Relaxed crystal structures

RaNb2O6 (Pbam), relaxed in r2SCAN:
{"group": "Pbam", "cell": {"a": 6.24, "b": 10.498, "c": 3.92}, "sites": [["Ra", "2a", 0, 0, 0], ["Nb", "4h", 0.0405, 0.3477, 0.5], ["O", "4g", 0.0848, 0.345, 0], ["O", "4h", 0.1235, 0.8021, 0.5], ["O", "4h", 0.1911, 0.5377, 0.5]]}

SrNb2O6 (Pbam), relaxed in r2SCAN:
{"group": "Pbam", "cell": {"a": 5.862, "b": 10.668, "c": 3.847}, "sites": [["Sr", "2a", 0, 0, 0], ["Nb", "4h", 0.0452, 0.3519, 0.5], ["O", "4g", 0.1023, 0.3606, 0], ["O", "4h", 0.1031, 0.8024, 0.5], ["O", "4h", 0.2102, 0.54, 0.5]]}
